Relaxed structures from a DFT study of interstitial Al in AuAl (P21/m)

They can include metastable forms and reference structures, such as a clean host or a free molecule. Learned potentials proposed many of the starting structures, and made any amorphous part.

A periodic cell (Al49Au48), relaxed in r2SCAN:
97
Lattice="12.6613 0 0.0009 0.4934 0 -12.6877 6.084 10.2602 6.3443" pbc="T T T"
Al 13.617 0.83 -11.559
Al 7.285 0.838 -11.54
Al 3.959 2.559 -10.639
Al 10.27 2.565 -10.624
Au 11.846 0.775 -9.58
Au 11.859 4.327 -9.58
Au 5.53 0.846 -9.532
Au 7.882 2.586 -9.501
Au 14.247 2.55 -9.528
Au 5.526 4.287 -9.55
Al 9.446 0.845 -8.457
Al 3.157 0.874 -8.374
Al 3.167 4.27 -8.419
Al 9.491 4.286 -8.405
Al 12.385 2.552 -7.737
Al 6.072 2.555 -7.487
Al 6.124 5.965 -7.468
Al 12.463 6.037 -7.51
Au 14.955 6.106 -6.623
Au 8.495 2.585 -6.507
Au 8.552 9.386 -6.456
Au 14.89 9.423 -6.501
Au 2.112 2.707 -6.444
Au 8.545 5.965 -6.442
Au 10.85 0.82 -6.314
Au 4.52 0.88 -6.154
Au 4.586 4.276 -6.2
Au 10.948 4.305 -6.246
Au 10.962 7.727 -6.185
Au 17.301 7.701 -6.234
Al 6.996 0.9 -5.204
Al 6.999 4.25 -5.205
Al 13.471 4.751 -5.185
Al 7.03 7.678 -5.198
Al 13.387 7.745 -5.216
Al 12.413 2.421 -5.132
Al 1.53 0.596 -4.939
Al 9.828 2.533 -4.28
Al 3.672 2.585 -4.253
Al 10.013 5.976 -4.294
Al 16.304 6.015 -4.309
Al 10 9.428 -4.292
Al 16.298 9.357 -4.313
Au 5.281 0.839 -3.177
Au 11.61 0.797 -3.232
Au 11.606 4.23 -3.236
Au 5.251 4.303 -3.183
Au 7.634 5.943 -3.165
Au 5.276 7.7 -3.18
Au 11.599 7.713 -3.204
Au 7.651 9.397 -3.168
Au 7.599 2.57 -3.077
Au 13.968 6.054 -3.061
Au 13.951 9.371 -3.131
Au 13.994 2.535 -3.005
Al 9.268 7.627 -2.131
Al 2.942 0.798 -2.03
Al 9.255 0.84 -2.041
Al 2.91 4.309 -2.029
Al 9.261 4.27 -2.019
Al 15.599 7.734 -2.018
Al 5.873 2.561 -1.097
Al 12.192 2.573 -1.069
Al 12.202 5.946 -1.136
Al 5.882 5.989 -1.136
Al 5.917 9.427 -1.108
Al 12.16 9.442 -1.113
Au 8.354 9.218 -0.277
Au 1.979 2.561 -0.081
Au 8.304 2.552 -0.097
Au 8.294 6.009 -0.145
Au 14.644 6.002 -0.127
Au 14.582 9.435 -0.129
Au 4.373 0.843 0.142
Au 10.693 0.848 0.143
Au 4.37 4.282 0.124
Au 10.725 7.653 0.1
Au 17.041 7.719 0.124
Au 10.685 4.291 0.159
Al 6.797 4.299 1.124
Al 13.131 4.295 1.124
Al 6.784 7.71 1.145
Al 13.115 7.705 1.111
Al 9.722 6.001 2.034
Al 16.103 5.988 2.028
Al 16.078 9.395 2.014
Al 9.816 9.318 2.055
Au 5.026 7.691 3.141
Au 11.388 7.652 3.15
Au 7.392 5.991 3.212
Au 13.749 5.994 3.156
Au 13.723 9.414 3.165
Au 7.419 9.259 3.344
Al 15.354 7.745 4.23
Al 9.065 7.606 4.351
Al 5.623 9.418 5.238
Al 11.979 9.415 5.199

A periodic cell (Al49Au48), relaxed in r2SCAN:
97
Lattice="12.6613 0 0.0009 0.4934 0 -12.6877 6.084 10.2602 6.3443" pbc="T T T"
Al 13.597 0.833 -11.544
Al 7.3 0.876 -11.503
Al 3.861 2.556 -10.671
Al 10.229 2.552 -10.65
Au 11.854 0.872 -9.551
Au 14.175 2.611 -9.554
Au 11.829 4.271 -9.554
Au 5.486 0.854 -9.499
Au 7.886 2.543 -9.46
Au 5.522 4.238 -9.527
Al 3.052 0.852 -8.499
Al 9.497 0.838 -8.395
Al 3.13 4.278 -8.439
Al 9.47 4.28 -8.417
Al 12.427 6.007 -7.558
Al 12.399 2.536 -7.509
Al 6.122 2.583 -7.467
Al 6.163 6.065 -7.502
Au 2.161 2.468 -6.607
Au 4.632 0.717 -6.479
Au 8.534 2.558 -6.51
Au 14.858 6.023 -6.542
Au 8.555 9.425 -6.466
Au 8.543 5.984 -6.449
Au 14.869 9.383 -6.414
Au 10.901 4.28 -6.255
Au 4.63 4.385 -6.327
Au 10.909 0.819 -6.219
Au 10.915 7.638 -6.211
Au 17.284 7.729 -6.208
Al 13.321 0.792 -5.321
Al 13.254 4.329 -5.347
Al 7.067 0.775 -5.239
Al 7.037 4.294 -5.203
Al 13.36 7.642 -5.204
Al 7.035 7.701 -5.223
Al 4.813 2.407 -4.626
Al 9.906 2.588 -4.333
Al 10.045 5.921 -4.27
Al 16.281 6.134 -4.326
Al 9.998 9.394 -4.304
Au 2.741 3.667 -4.163
Al 16.357 9.377 -4.239
Au 11.56 0.967 -3.218
Au 7.571 2.55 -3.167
Au 11.626 4.143 -3.174
Au 5.284 7.646 -3.16
Au 11.607 7.7 -3.24
Au 7.624 9.332 -3.168
Au 13.98 9.415 -3.17
Au 5.348 4.466 -3.051
Au 7.704 6.033 -3.144
Au 13.905 5.99 -3.105
Au 5.392 0.612 -3.045
Al 13.743 2.337 -2.892
Al 3.115 0.802 -2.006
Al 9.209 0.849 -2.036
Al 9.214 4.258 -2.038
Al 9.298 7.695 -2.046
Al 15.56 7.681 -2.019
Al 2.957 4.408 -1.815
Al 12.281 9.255 -1.183
Al 5.858 9.384 -1.176
Al 5.91 2.559 -1.097
Al 12.198 5.979 -1.134
Al 5.902 6.021 -1.03
Al 12.005 2.583 -0.949
Au 1.908 2.507 -0.298
Au 8.297 9.387 -0.179
Au 8.322 2.548 -0.135
Au 8.29 6.003 -0.098
Au 14.648 9.357 -0.128
Au 14.621 6.026 -0.047
Au 10.658 0.75 0.159
Au 4.39 0.876 0.209
Au 4.41 4.226 0.223
Au 10.645 4.376 0.181
Au 10.692 7.682 0.16
Au 17.037 7.724 0.166
Al 13.116 4.265 1.119
Al 6.843 4.246 1.181
Al 6.816 7.738 1.154
Al 13.086 7.725 1.166
Al 9.735 9.498 1.984
Al 9.745 6.036 2.109
Al 16.145 5.991 2.069
Al 16.105 9.418 2.079
Au 5.09 7.731 3.13
Au 7.39 5.994 3.201
Au 13.726 6.014 3.158
Au 11.315 7.769 3.164
Au 13.794 9.322 3.231
Au 7.403 9.631 3.191
Al 15.398 7.671 4.287
Al 8.925 7.762 4.293
Al 5.642 9.417 5.177
Al 11.992 9.332 5.346

A periodic cell (Al49Au48), relaxed in r2SCAN:
97
Lattice="12.6613 0 0.0009 0.4934 0 -12.6877 6.084 10.2602 6.3443" pbc="T T T"
Al 13.572 0.822 -11.525
Al 7.297 0.881 -11.523
Al 3.873 2.565 -10.595
Al 10.224 2.566 -10.643
Au 5.507 0.885 -9.477
Au 11.831 0.876 -9.54
Au 7.878 2.565 -9.465
Au 5.507 4.246 -9.477
Au 11.831 4.255 -9.54
Au 14.185 2.565 -9.447
Al 9.477 0.849 -8.398
Al 3.095 0.864 -8.383
Al 3.095 4.267 -8.383
Al 9.476 4.282 -8.398
Al 12.434 2.566 -7.469
Al 12.423 6.003 -7.524
Al 6.165 6.075 -7.491
Al 6.114 2.565 -7.448
Au 8.548 2.566 -6.502
Au 14.858 6.05 -6.542
Au 14.872 9.421 -6.472
Au 2.173 2.566 -6.358
Au 8.555 6.005 -6.441
Au 4.613 0.748 -6.307
Au 4.613 4.383 -6.308
Au 8.511 9.346 -6.324
Au 10.926 0.844 -6.23
Au 10.926 4.287 -6.231
Au 10.934 7.688 -6.221
Au 17.277 7.754 -6.224
Al 13.337 0.764 -5.303
Al 13.337 4.368 -5.303
Al 13.339 7.73 -5.259
Al 7.06 0.858 -5.246
Al 7.06 4.274 -5.246
Al 6.987 7.638 -5.169
Al 4.049 2.566 -4.625
Al 16.296 6.061 -4.403
Al 9.976 2.566 -4.329
Al 10.061 5.947 -4.278
Al 16.324 9.398 -4.269
Al 10.027 9.432 -4.237
Au 5.371 0.673 -3.293
Au 5.371 4.459 -3.293
Au 13.919 6.024 -3.25
Au 11.691 0.959 -3.207
Au 11.692 4.172 -3.207
Au 5.25 7.673 -3.173
Au 11.615 7.707 -3.219
Au 7.629 9.382 -3.153
Au 13.948 9.431 -3.171
Au 7.639 2.566 -3.134
Al 13.849 2.565 -3.141
Au 7.706 6.01 -3.131
Au 3.536 2.566 -2.229
Al 9.284 0.871 -2.059
Al 9.285 4.261 -2.059
Al 9.284 7.684 -2.069
Al 15.522 7.761 -2.042
Al 3.104 0.179 -1.942
Al 15.765 4.953 -1.942
Al 12.248 5.961 -1.165
Al 5.846 9.389 -1.18
Al 5.952 2.566 -1.093
Al 5.897 5.955 -1.097
Al 12.249 9.316 -1.147
Al 12.099 2.566 -1.015
Au 8.28 9.341 -0.198
Au 8.336 2.566 -0.132
Au 8.295 5.97 -0.128
Au 14.639 9.386 -0.096
Au 1.818 2.566 -0.036
Au 14.595 6.045 0.02
Au 10.7 7.637 0.119
Au 17.018 7.704 0.123
Au 10.672 0.782 0.153
Au 4.372 0.867 0.23
Au 4.371 4.264 0.23
Au 10.673 4.349 0.153
Al 6.761 7.662 1.085
Al 6.803 4.25 1.165
Al 13.078 4.309 1.163
Al 13.071 7.754 1.175
Al 9.719 9.331 1.941
Al 9.747 5.993 2.074
Al 16.111 5.96 2.107
Al 16.145 9.444 2.067
Au 5.038 7.685 3.125
Au 7.342 9.369 3.093
Au 7.37 5.961 3.172
Au 13.713 6.01 3.191
Au 11.334 7.718 3.171
Au 13.79 9.382 3.213
Al 8.944 7.63 4.302
Al 15.368 7.707 4.275
Al 5.671 9.431 5.178
Al 11.981 9.436 5.247

A periodic cell (Al49Au48), relaxed in r2SCAN:
97
Lattice="12.6613 0 0.0009 0.4934 0 -12.6877 6.084 10.2602 6.3443" pbc="T T T"
Al 13.607 0.847 -11.553
Al 7.304 0.873 -11.544
Al 10.263 2.565 -10.663
Al 3.925 2.565 -10.608
Au 11.845 0.836 -9.556
Au 11.845 4.295 -9.555
Au 5.535 0.858 -9.528
Au 7.889 2.565 -9.498
Au 14.197 2.565 -9.5
Au 5.534 4.272 -9.528
Al 9.468 0.85 -8.434
Al 3.158 0.861 -8.426
Al 3.157 4.268 -8.426
Al 9.469 4.279 -8.434
Al 6.162 2.563 -7.478
Al 12.37 2.564 -7.546
Al 6.158 6.061 -7.51
Al 12.481 5.965 -7.429
Au 2.16 2.563 -6.55
Au 8.538 2.564 -6.477
Au 8.535 6.002 -6.477
Au 14.875 9.43 -6.486
Au 14.886 5.958 -6.391
Au 8.554 9.369 -6.419
Au 4.685 0.811 -6.334
Au 10.857 0.85 -6.26
Au 4.686 4.317 -6.335
Au 10.857 4.277 -6.26
Au 17.283 7.764 -6.287
Au 10.948 7.702 -6.213
Al 13.16 0.864 -5.275
Al 13.16 4.262 -5.273
Al 7.033 0.858 -5.206
Al 7.033 4.27 -5.207
Al 7.004 7.672 -5.193
Al 13.359 7.728 -5.222
Al 3.023 1.265 -4.442
Al 3.024 3.863 -4.443
Al 9.974 2.565 -4.292
Al 9.978 5.97 -4.298
Al 16.492 6.292 -4.29
Al 10.038 9.375 -4.26
Al 16.321 9.406 -4.305
Au 5.241 0.84 -3.201
Au 11.58 0.854 -3.172
Au 7.591 2.565 -3.153
Au 5.241 4.29 -3.2
Au 11.579 4.277 -3.171
Au 14.033 5.936 -3.215
Au 11.621 7.639 -3.201
Au 7.669 9.432 -3.155
Au 13.965 9.398 -3.163
Au 7.625 5.986 -3.14
Au 5.342 7.818 -3.081
Au 13.929 2.567 -3.01
Al 9.215 0.869 -2.059
Al 9.214 4.26 -2.058
Al 9.211 7.7 -2.055
Al 15.549 7.702 -2.027
Al 2.929 0.82 -1.855
Al 2.929 4.311 -1.856
Al 12.282 5.948 -1.161
Al 12.243 9.329 -1.166
Al 5.846 2.564 -1.146
Al 12.189 2.564 -1.068
Al 5.878 5.958 -1.128
Al 5.903 9.422 -1.087
Au 1.985 2.565 -0.07
Au 8.304 2.564 -0.146
Au 8.297 5.96 -0.143
Au 14.637 6.02 -0.073
Au 8.309 9.428 -0.05
Au 14.619 9.387 -0.131
Au 10.7 0.825 0.114
Au 10.7 4.303 0.114
Au 10.706 7.625 0.054
Au 17.032 7.687 0.134
Au 4.399 0.843 0.212
Au 4.399 4.285 0.212
Al 6.81 4.255 1.143
Al 13.114 4.282 1.136
Al 6.782 7.66 1.122
Al 13.087 7.716 1.152
Al 9.743 5.984 2.038
Al 16.062 9.42 2.047
Al 16.122 6.014 2.085
Al 9.916 9.097 2.051
Au 5.044 7.751 3.142
Au 7.456 9.456 3.126
Au 7.387 5.991 3.18
Au 13.754 5.959 3.191
Au 13.709 9.403 3.204
Au 11.426 7.572 3.265
Al 8.97 7.688 4.315
Al 15.297 7.689 4.292
Al 5.705 9.44 5.182
Al 11.963 9.432 5.216

A periodic cell (Al49Au48), relaxed in r2SCAN:
97
Lattice="12.6613 0 0.0009 0.4934 0 -12.6877 6.084 10.2602 6.3443" pbc="T T T"
Al 0.949 0.788 -11.571
Al 7.227 0.801 -11.521
Al 3.903 2.505 -10.627
Al 10.248 2.531 -10.629
Au 11.824 0.816 -9.553
Au 5.483 4.251 -9.572
Au 5.488 0.784 -9.537
Au 7.853 2.546 -9.527
Au 14.197 2.487 -9.507
Au 11.85 4.255 -9.525
Al 3.101 4.243 -8.468
Al 9.459 4.245 -8.459
Al 3.151 0.792 -8.386
Al 9.455 0.869 -8.389
Al 6.098 2.52 -7.527
Al 12.442 2.472 -7.512
Al 6.05 5.981 -7.518
Al 12.488 5.958 -7.486
Au 8.486 5.992 -6.573
Au 2.179 2.517 -6.522
Au 8.514 2.586 -6.457
Au 14.874 5.934 -6.496
Au 10.984 7.829 -6.463
Au 8.515 9.298 -6.476
Au 14.905 9.484 -6.532
Au 4.529 4.223 -6.296
Au 10.948 4.215 -6.324
Au 10.916 0.782 -6.245
Au 4.558 0.89 -6.171
Au 17.243 7.679 -6.182
Al 6.82 4.26 -5.283
Al 13.488 7.833 -5.263
Al 13.332 0.812 -5.236
Al 7.026 0.875 -5.19
Al 13.396 4.15 -5.19
Al 7.009 7.613 -5.162
Al 11.517 6.164 -4.65
Al 9.27 4.914 -4.381
Al 9.994 2.315 -4.309
Al 3.581 2.554 -4.294
Al 16.273 5.937 -4.304
Al 9.966 9.298 -4.322
Al 16.291 9.383 -4.28
Au 5.252 0.865 -3.241
Au 7.609 2.61 -3.185
Au 5.161 4.219 -3.168
Au 13.846 6.008 -3.214
Au 5.198 7.66 -3.191
Au 7.605 9.382 -3.164
Au 11.599 0.783 -3.129
Au 13.926 2.483 -3.127
Au 11.506 4.099 -3.065
Au 13.969 9.401 -3.109
Au 7.471 5.93 -3.007
Au 11.548 7.897 -2.888
Al 9.19 0.844 -2.076
Al 2.792 4.269 -2.066
Al 9.154 7.613 -2.105
Al 2.916 0.822 -2.02
Al 15.51 7.653 -2.042
Al 9.136 4.23 -1.824
Al 5.862 9.355 -1.164
Al 5.85 2.507 -1.143
Al 12.21 2.512 -1.054
Al 12.196 5.924 -1.09
Al 5.781 5.979 -1.052
Al 12.224 9.524 -0.998
Au 8.277 9.338 -0.154
Au 1.952 2.535 -0.115
Au 8.265 2.466 -0.089
Au 8.253 6.027 -0.068
Au 14.603 5.952 -0.124
Au 14.606 9.391 -0.092
Au 10.697 0.812 0.133
Au 4.317 4.213 0.101
Au 10.674 7.684 0.094
Au 16.966 7.714 0.134
Au 4.322 0.812 0.167
Au 10.688 4.245 0.193
Al 6.742 4.223 1.085
Al 13.066 7.655 1.134
Al 13.122 4.245 1.182
Al 6.724 7.725 1.152
Al 9.769 5.98 2.037
Al 16.068 5.974 2.033
Al 9.737 9.387 2.024
Al 16.079 9.37 2.072
Au 7.353 5.92 3.13
Au 5.018 7.66 3.15
Au 13.711 6.013 3.192
Au 11.319 7.688 3.187
Au 13.711 9.331 3.151
Au 7.375 9.434 3.189
Al 8.898 7.664 4.198
Al 15.333 7.674 4.319
Al 12.015 9.559 5.133
Al 5.619 9.342 5.232
